Relaxed surfaces of HfTa3N4 (P-6m2)

Miller indices refer to the conventional cell with roughly a = 6.0 Å, c = 2.9 Å. A slab's termination, or an adsorbate's site, needn't be the most stable one. Unless it was free, the lattice is the bulk crystal's, which may come from another functional.

A (10-10) slab (2 Hf, 8 N and 6 Ta atoms, net moment 3.4 μB), relaxed in r2SCAN with the first 8 atoms held:
16
Lattice="2.8871 0 0 0 5.9407 0 0 0 23.5986" pbc="T T F"
Hf 0 0 10.078
Ta 0 2.97 10.09
N 1.444 1.517 10.954
N 1.444 4.424 10.954
Ta 0 1.495 12.645
Ta 0 4.446 12.645
N 1.444 0 13.508
N 1.444 2.97 13.472
Ta 0 1.527 7.559
Ta 0 4.414 7.559
N 1.444 0 8.229
N 1.444 2.97 8.351
Ta 0 0 15.303
Hf 0 2.97 15.379
N 1.444 1.421 15.898
N 1.444 4.519 15.898

A (10-10) slab (2 Hf, 8 N and 6 Ta atoms, net moment 0.8 μB), relaxed in r2SCAN with the first 8 atoms held:
16
Lattice="2.8871 0 0 0 5.9407 0 0 0 23.5747" pbc="T T F"
Ta 0 1.495 10.067
Ta 0 4.446 10.067
N 1.444 0 10.93
N 1.444 2.97 10.894
Hf 0 2.97 12.645
Ta 0 0 12.656
N 1.444 1.454 13.52
N 1.444 4.487 13.52
Hf 0 0 7.49
Ta 0 2.97 7.6
N 1.444 1.493 8.337
N 1.444 4.447 8.337
Ta 0 1.449 15.265
Ta 0 4.492 15.265
N 1.444 2.97 15.793
N 1.444 0 15.894

A (11-20) slab (4 Hf, 16 N and 12 Ta atoms), relaxed in r2SCAN:
32
Lattice="2.8871 0 0 0 10.2896 0 0 0 26.8614" pbc="T T F"
Ta 0 2.387 7.637
N 1.444 0.935 7.689
N 1.444 3.402 8.944
Hf 0 5.082 8.965
Ta 0 10.25 9.007
N 1.444 8.699 9.198
N 1.444 6.043 10.389
N 1.444 0.872 10.46
Ta 0 2.57 10.488
Ta 0 7.777 10.456
Ta 0 5.16 11.904
Hf 0 0.009 11.979
N 1.444 3.437 11.956
N 1.444 8.538 11.961
Ta 0 2.568 13.447
N 1.444 6.015 13.362
Ta 0 7.713 13.415
N 1.444 0.871 13.499
N 1.444 3.394 14.9
Hf 0 5.154 14.882
N 1.444 8.582 14.906
Ta 0 0.015 14.957
Ta 0 2.633 16.406
N 1.444 6.017 16.402
Ta 0 7.714 16.373
N 1.444 0.898 16.472
N 1.444 3.554 17.664
Ta 0 5.106 17.855
N 1.444 8.547 17.918
Hf 0 10.227 17.897
N 1.444 6.079 19.172
Ta 0 7.532 19.224

A (21-30) slab (6 Hf, 24 N and 18 Ta atoms, net moment 2.4 μB), relaxed in r2SCAN with the first 19 atoms held:
48
Lattice="2.8871 0 0 0 15.7177 0 0 0 26.0282" pbc="T T F"
N 1.444 13.998 10.75
Ta 0 2.803 11.402
Ta 0 10.677 11.389
N 1.444 1.146 11.743
N 1.444 8.982 11.715
Hf 0 5.613 12.364
Ta 0 13.465 12.355
N 1.444 3.894 12.695
N 1.444 11.8 12.653
Ta 0 0.573 13.334
Ta 0 8.416 13.347
N 1.444 6.76 13.687
N 1.444 14.595 13.66
Ta 0 3.36 14.299
Hf 0 11.227 14.308
N 1.444 1.696 14.598
N 1.444 9.507 14.639
Ta 0 6.186 15.278
Ta 0 14.03 15.291
Ta 0 15.044 7.62
Ta 0 7.217 7.659
N 1.444 5.795 7.955
N 1.444 13.63 7.979
Hf 0 10.077 8.482
N 1.444 0.621 8.597
Ta 0 2.249 8.588
N 1.444 8.429 8.785
Ta 0 5.084 9.407
Ta 0 12.936 9.454
N 1.444 11.26 9.729
N 1.444 3.404 9.758
Hf 0 0.004 10.438
Ta 0 7.871 10.433
N 1.444 6.18 10.716
N 1.444 4.498 15.58
N 1.444 12.36 15.623
Ta 0 9.008 16.245
Hf 0 1.177 16.324
N 1.444 7.342 16.626
N 1.444 15.104 16.692
Ta 0 3.901 17.222
Ta 0 11.704 17.221
N 1.444 10.151 17.311
N 1.444 2.376 17.351
Ta 0 14.323 18.124
Hf 0 6.534 18.2
N 1.444 5.073 18.314
N 1.444 12.888 18.336

A (40-41) slab (9 Hf, 36 N and 27 Ta atoms, net moment 2.2 μB), relaxed in r2SCAN with the first 24 atoms held:
72
Lattice="5.9407 0 0 2.9704 12.6426 0 0 0 24.6168" pbc="T T F"
Ta 2.97 2.633 11.041
Hf 5.941 2.637 11.03
Ta 4.466 8.961 11.025
Ta 7.416 8.961 11.025
N 1.517 0.962 11.242
N 4.424 0.962 11.242
N 2.97 7.291 11.226
N 5.941 7.306 11.193
Ta 2.97 5.27 12.215
Hf 5.941 5.274 12.205
Ta 4.466 11.598 12.2
Ta 7.416 11.598 12.2
N 1.517 3.6 12.417
N 4.424 3.6 12.417
N 2.97 9.928 12.401
N 5.941 9.943 12.367
Ta 1.495 1.593 13.374
Ta 4.446 1.593 13.374
Ta 2.97 7.907 13.39
Hf 5.941 7.912 13.38
N 5.941 12.58 13.542
N 1.517 6.237 13.592
N 4.424 6.237 13.592
N 2.97 12.565 13.576
Ta 1.529 0.845 7.63
Ta 4.41 0.846 7.631
Hf 2.97 7.054 7.551
Ta 5.941 7.134 7.685
N 2.97 12.156 7.68
N 1.421 5.686 7.808
N 4.519 5.687 7.808
N 5.942 12.047 7.83
Ta 1.528 3.693 8.649
Ta 4.414 3.693 8.649
Hf 2.97 10.048 8.571
N 5.941 2.112 8.668
Ta 5.941 9.97 8.696
N 4.469 8.338 8.792
N 7.413 8.337 8.792
N 2.971 2.019 8.871
Ta 1.496 6.312 9.903
Ta 4.445 6.312 9.902
Hf 2.97 12.634 9.895
Ta 5.94 12.627 9.917
N 5.941 4.627 10.008
N 4.462 10.933 10.035
N 7.418 10.933 10.035
N 2.97 4.623 10.055
Ta 1.5 4.239 14.523
Ta 4.441 4.239 14.523
Ta 2.97 10.557 14.524
Hf 5.941 10.568 14.531
N 2.97 2.57 14.738
N 5.941 2.556 14.711
N 4.422 8.862 14.748
N 7.459 8.862 14.748
Hf 2.97 0.504 15.845
Ta 5.941 0.523 15.809
Ta 4.442 6.831 15.778
Ta 7.439 6.831 15.778
N 2.97 5.187 15.878
N 5.941 5.151 15.861
N 4.413 11.436 15.917
N 7.469 11.436 15.917
Ta 5.941 3.161 16.778
N 5.941 7.951 16.831
Ta 4.421 9.472 16.773
Ta 7.46 9.473 16.773
N 1.433 1.659 16.864
N 4.508 1.66 16.864
Hf 2.97 3.206 16.873
N 2.97 7.92 16.854
